Relaxed structures: Pnma TiSi(110) on Cmcm ZrSi2(001)

3 cells of TiSi(110) on 4 of ZrSi2(001), with [1-10] along [100]; the film is strained by −1.0% and −1.1% in the plane and +0.7% along its normal. The learned potential PET-MAD placed the film on the substrate, for up to three pairs of terminations. DFT then relaxed up to 6 Å on each side of the interface, with the rest of the substrate held and the rest of the film rigid, and the same atoms of each slab alone.

The strained slab of Pnma TiSi(110) alone (48 Si and 48 Ti atoms), relaxed in r2SCAN+rVV10:
96
Lattice="-7.3641 0 0 0 -14.8114 0 0 0 25.6" pbc="T T F"
Ti -2.102 -12.727 6.929
Ti -2.102 -7.79 6.929
Ti -2.102 -2.853 6.929
Si -2.915 -10.261 7.006
Si -2.915 -5.324 7.006
Si -2.915 -0.387 7.006
Si -7.023 -12.543 7.238
Si -7.023 -7.606 7.238
Si -7.023 -2.669 7.238
Ti -0.458 -10.182 7.89
Ti -0.458 -5.245 7.89
Ti -0.458 -0.307 7.89
Ti -4.922 -11.425 8.318
Ti -4.922 -6.488 8.318
Ti -4.922 -1.551 8.318
Si -5.633 -13.95 8.511
Si -5.633 -9.013 8.511
Si -5.633 -4.076 8.511
Si -2.501 -11.479 9.01
Si -2.501 -6.542 9.01
Si -2.501 -1.605 9.01
Ti -3.229 -13.893 9.36
Ti -3.229 -8.956 9.36
Ti -3.229 -4.019 9.36
Ti -0.384 -12.637 9.846
Ti -0.384 -7.7 9.846
Ti -0.384 -2.763 9.846
Si -1.126 -10.086 10.313
Si -1.126 -5.149 10.313
Si -1.126 -0.212 10.313
Si -5.318 -12.599 10.538
Si -5.318 -7.662 10.538
Si -5.318 -2.725 10.538
Ti -6.047 -10.187 10.956
Ti -6.047 -5.25 10.956
Ti -6.047 -0.313 10.956
Ti -3.205 -11.454 11.447
Ti -3.205 -6.517 11.447
Ti -3.205 -1.58 11.447
Si -3.938 -13.998 11.848
Si -3.938 -9.061 11.848
Si -3.938 -4.124 11.848
Si -0.752 -11.527 12.151
Si -0.752 -6.59 12.151
Si -0.752 -1.653 12.151
Ti -1.495 -13.917 12.568
Ti -1.495 -8.979 12.568
Ti -1.495 -4.042 12.568
Ti -6.005 -12.651 13.036
Ti -6.005 -7.714 13.036
Ti -6.005 -2.777 13.036
Si -6.741 -10.11 13.458
Si -6.741 -5.173 13.458
Si -6.741 -0.235 13.458
Si -3.569 -12.571 13.724
Si -3.569 -7.634 13.724
Si -3.569 -2.697 13.724
Ti -4.3 -10.182 14.129
Ti -4.3 -5.245 14.129
Ti -4.3 -0.308 14.129
Ti -1.469 -11.448 14.634
Ti -1.469 -6.511 14.634
Ti -1.469 -1.574 14.634
Si -2.199 -13.969 15.039
Si -2.199 -9.032 15.039
Si -2.199 -4.095 15.039
Si -6.404 -11.558 15.279
Si -6.404 -6.621 15.279
Si -6.404 -1.684 15.279
Ti -7.154 -13.929 15.747
Ti -7.154 -8.992 15.747
Ti -7.154 -4.055 15.747
Ti -4.297 -12.671 16.181
Ti -4.297 -7.734 16.181
Ti -4.297 -2.797 16.181
Si -5.029 -10.147 16.568
Si -5.029 -5.21 16.568
Si -5.029 -0.272 16.568
Si -1.919 -12.609 17.075
Si -1.919 -7.672 17.075
Si -1.919 -2.734 17.075
Ti -2.606 -10.189 17.242
Ti -2.606 -5.252 17.242
Ti -2.606 -0.315 17.242
Ti -7.092 -11.445 17.682
Ti -7.092 -6.508 17.682
Ti -7.092 -1.571 17.682
Si -0.518 -13.997 18.344
Si -0.518 -9.06 18.344
Si -0.518 -4.123 18.344
Ti -5.424 -13.846 18.65
Si -4.612 -11.383 18.555
Ti -5.424 -8.909 18.65
Si -4.612 -6.446 18.555
Ti -5.424 -3.972 18.65
Si -4.612 -1.509 18.555

The interface (104 Si, 48 Ti and 28 Zr atoms), relaxed in r2SCAN+rVV10:
180
Lattice="-7.3641 0 0 0 -14.8114 0 0 0 38.4" pbc="T T F"
Si -7.36 -7.931 6.727
Si -3.678 -7.931 6.727
Si -5.519 -0.525 6.727
Si -1.837 -0.525 6.727
Zr -7.363 -13.268 6.968
Zr -3.681 -13.268 6.968
Si -5.52 -11.192 7.036
Si -1.838 -11.192 7.036
Zr -5.522 -5.863 6.968
Zr -1.84 -5.863 6.968
Si -7.361 -3.786 7.036
Si -3.679 -3.786 7.036
Zr -5.522 -8.949 8.648
Zr -1.84 -8.949 8.648
Zr -7.363 -1.543 8.648
Zr -3.681 -1.543 8.648
Si -5.522 -14.083 8.723
Si -1.84 -14.083 8.723
Si -7.362 -11.109 8.681
Si -3.68 -11.109 8.681
Si -7.363 -6.678 8.723
Si -3.681 -6.678 8.723
Si -5.521 -3.703 8.681
Si -1.839 -3.703 8.681
Si -3.682 -8.21 10.539
Si 0.001 -8.21 10.539
Si -5.522 -0.804 10.539
Si -1.84 -0.804 10.539
Zr -3.682 -13.243 10.563
Zr 0 -13.243 10.563
Si -5.52 -11.099 10.58
Si -1.838 -11.099 10.58
Zr -5.523 -5.837 10.563
Zr -1.841 -5.837 10.563
Si -7.361 -3.693 10.58
Si -3.679 -3.693 10.58
Si -5.523 -14.041 12.375
Si -1.841 -14.041 12.375
Si -3.682 -11.108 12.375
Si 0 -11.108 12.375
Zr -5.523 -8.971 12.375
Zr -1.841 -8.971 12.375
Si -3.682 -6.635 12.375
Si 0 -6.635 12.375
Si -5.523 -3.702 12.375
Si -1.841 -3.702 12.375
Zr -3.682 -1.565 12.375
Zr 0 -1.565 12.375
Zr -7.347 -13.252 14.196
Zr -3.677 -13.249 14.189
Si -5.508 -11.09 14.228
Si -1.833 -11.085 14.231
Si -7.352 -8.193 14.245
Si -3.687 -8.202 14.234
Zr -5.52 -5.871 14.189
Zr -1.864 -5.871 14.2
Si -7.359 -3.709 14.212
Si -3.694 -3.713 14.198
Si -5.514 -0.772 14.196
Si -1.85 -0.789 14.201
Si -1.849 -3.668 15.943
Si -5.447 -14.112 16.03
Si -1.855 -14.07 16.012
Si -7.32 -11.087 16.041
Si -7.361 -6.601 16.008
Zr -7.353 -1.539 16.018
Si -3.717 -11.122 16.134
Zr -1.851 -8.95 16.125
Si -3.757 -6.767 16.084
Si -5.477 -3.732 16.054
Zr -3.727 -1.57 16.055
Zr -5.49 -8.962 16.165
Zr -7.294 -13.293 17.624
Zr -1.956 -5.751 17.645
Si -1.821 -11.3 17.667
Si -7.303 -3.685 17.711
Si -1.921 -0.819 17.816
Zr -3.643 -13.331 17.933
Si -7.34 -8.071 17.879
Zr -5.562 -5.857 17.916
Si -5.408 -11.128 18.11
Si -3.817 -3.652 18.056
Si -5.532 -0.628 18.085
Si -3.632 -7.825 18.482
Si -0.953 -9.908 19.334
Si -0.451 -4.989 19.534
Si -0.874 -14.779 19.622
Ti -1.27 -2.586 19.716
Ti -5.717 -8.874 19.866
Ti -1.228 -7.48 19.888
Ti -1.333 -12.352 19.974
Ti -5.822 -13.764 20.232
Ti -5.741 -3.81 20.295
Si -6.526 -11.312 20.426
Si -6.499 -1.441 20.518
Si -6.376 -6.451 20.61
Si -3.304 -13.85 20.719
Si -3.3 -8.942 20.693
Si -3.276 -3.916 20.677
Ti -4.111 -11.339 21.202
Ti -3.994 -6.358 21.213
Ti -4.097 -1.439 21.378
Ti -1.224 -10.024 21.82
Ti -1.221 -5.088 21.855
Ti -1.251 -0.163 21.976
Si -1.997 -7.506 22.224
Si -1.992 -2.567 22.181
Si -2.059 -12.419 22.284
Si -6.106 -9.938 22.369
Si -6.107 -5.014 22.489
Si -6.156 -0.085 22.484
Ti -6.918 -12.464 22.871
Ti -6.881 -7.562 22.899
Ti -6.893 -2.616 22.892
Ti -4.057 -13.773 23.32
Ti -4.014 -8.839 23.308
Ti -4.007 -3.882 23.338
Si -4.781 -11.357 23.748
Si -4.736 -6.438 23.761
Si -4.783 -1.49 23.805
Si -1.607 -13.808 24.117
Si -1.581 -8.891 24.075
Si -1.575 -3.939 24.074
Ti -2.338 -11.269 24.51
Ti -2.308 -6.341 24.489
Ti -2.33 -1.412 24.49
Ti -6.82 -9.995 24.953
Ti -6.82 -5.058 24.953
Ti -6.82 -0.121 24.953
Si -0.202 -12.39 25.377
Si -0.202 -7.453 25.377
Si -0.202 -2.516 25.377
Si -4.385 -9.929 25.658
Si -4.385 -4.991 25.658
Si -4.385 -0.054 25.658
Ti -5.121 -12.471 26.08
Ti -5.121 -7.534 26.08
Ti -5.121 -2.597 26.08
Ti -2.274 -13.744 26.523
Ti -2.274 -8.807 26.523
Ti -2.274 -3.87 26.523
Si -3.018 -11.359 26.953
Si -3.018 -6.422 26.953
Si -3.018 -1.485 26.953
Si -7.205 -13.837 27.217
Si -7.205 -8.9 27.217
Si -7.205 -3.963 27.217
Ti -0.592 -11.283 27.688
Ti -0.592 -6.346 27.688
Ti -0.592 -1.409 27.688
Ti -5.094 -10.014 28.135
Ti -5.094 -5.077 28.135
Ti -5.094 -0.14 28.135
Si -5.835 -12.435 28.512
Si -5.835 -7.497 28.512
Si -5.835 -2.56 28.512
Si -2.646 -9.929 28.809
Si -2.646 -4.992 28.809
Si -2.646 -0.054 28.809
Ti -3.408 -12.473 29.234
Ti -3.408 -7.536 29.234
Ti -3.408 -2.599 29.234
Ti -0.575 -13.708 29.632
Ti -0.575 -8.771 29.632
Ti -0.575 -3.834 29.632
Si -1.322 -11.276 30.288
Si -1.322 -6.339 30.288
Si -1.322 -1.402 30.288
Si -5.592 -13.735 30.569
Si -5.592 -8.798 30.569
Si -5.592 -3.861 30.569
Ti -6.192 -11.232 30.658
Ti -6.192 -6.295 30.658
Ti -6.192 -1.358 30.658
Ti -3.47 -9.994 31.16
Ti -3.47 -5.057 31.16
Ti -3.47 -0.119 31.16
Si -4.061 -12.45 31.78
Si -4.061 -7.513 31.78
Si -4.061 -2.575 31.78

The strained slab of Pnma TiSi(110) alone (48 Si and 48 Ti atoms), relaxed in r2SCAN+rVV10:
96
Lattice="-7.3641 0 0 0 -14.8114 0 0 0 25.6" pbc="T T F"
Si -0.588 -9.994 6.519
Si -0.588 -5.057 6.519
Si -0.588 -0.12 6.519
Ti -1.203 -12.5 7.135
Ti -1.203 -7.562 7.135
Ti -1.203 -2.625 7.135
Ti -5.835 -13.736 7.625
Ti -5.835 -8.798 7.625
Ti -5.835 -3.861 7.625
Si -6.431 -11.312 7.705
Si -6.431 -6.375 7.705
Si -6.431 -1.438 7.705
Si -3.346 -13.814 8.013
Si -3.346 -8.877 8.013
Si -3.346 -3.94 8.013
Ti -4.099 -11.305 8.661
Ti -4.099 -6.368 8.661
Ti -4.099 -1.431 8.661
Ti -1.252 -10.055 9.044
Ti -1.252 -5.118 9.044
Ti -1.252 -0.181 9.044
Si -2.017 -12.449 9.485
Si -2.017 -7.511 9.485
Si -2.017 -2.574 9.485
Si -6.179 -10.005 9.775
Si -6.179 -5.068 9.775
Si -6.179 -0.131 9.775
Ti -6.922 -12.518 10.154
Ti -6.922 -7.581 10.154
Ti -6.922 -2.644 10.154
Ti -4.057 -13.791 10.621
Ti -4.057 -8.854 10.621
Ti -4.057 -3.917 10.621
Si -4.812 -11.4 11.096
Si -4.812 -6.463 11.096
Si -4.812 -1.525 11.096
Si -1.606 -13.862 11.338
Si -1.606 -8.925 11.338
Si -1.606 -3.988 11.338
Ti -2.36 -11.315 11.766
Ti -2.36 -6.378 11.766
Ti -2.36 -1.44 11.766
Ti -6.856 -10.029 12.24
Ti -6.856 -5.092 12.24
Ti -6.856 -0.155 12.24
Si -0.239 -12.424 12.664
Si -0.239 -7.487 12.664
Si -0.239 -2.55 12.664
Si -4.422 -9.962 12.945
Si -4.422 -5.025 12.945
Si -4.422 -0.088 12.945
Ti -5.158 -12.505 13.367
Ti -5.158 -7.568 13.367
Ti -5.158 -2.631 13.367
Ti -2.311 -13.778 13.81
Ti -2.311 -8.841 13.81
Ti -2.311 -3.904 13.81
Si -3.055 -11.393 14.24
Si -3.055 -6.456 14.24
Si -3.055 -1.518 14.24
Si -7.242 -13.871 14.504
Si -7.242 -8.934 14.504
Si -7.242 -3.997 14.504
Ti -0.629 -11.317 14.975
Ti -0.629 -6.38 14.975
Ti -0.629 -1.443 14.975
Ti -5.131 -10.048 15.422
Ti -5.131 -5.111 15.422
Ti -5.131 -0.174 15.422
Si -5.872 -12.468 15.799
Si -5.872 -7.531 15.799
Si -5.872 -2.594 15.799
Si -2.683 -9.962 16.096
Si -2.683 -5.025 16.096
Si -2.683 -0.088 16.096
Ti -3.445 -12.507 16.521
Ti -3.445 -7.57 16.521
Ti -3.445 -2.632 16.521
Ti -0.612 -13.742 16.919
Ti -0.612 -8.805 16.919
Ti -0.612 -3.868 16.919
Si -1.358 -11.31 17.575
Si -1.358 -6.373 17.575
Si -1.358 -1.436 17.575
Si -5.628 -13.769 17.856
Ti -6.229 -11.266 17.945
Si -5.628 -8.832 17.856
Ti -6.229 -6.329 17.945
Si -5.628 -3.894 17.856
Ti -6.229 -1.392 17.945
Ti -3.506 -10.027 18.447
Ti -3.506 -5.09 18.447
Ti -3.506 -0.153 18.447
Si -4.097 -12.483 19.067
Si -4.097 -7.546 19.067
Si -4.097 -2.609 19.067
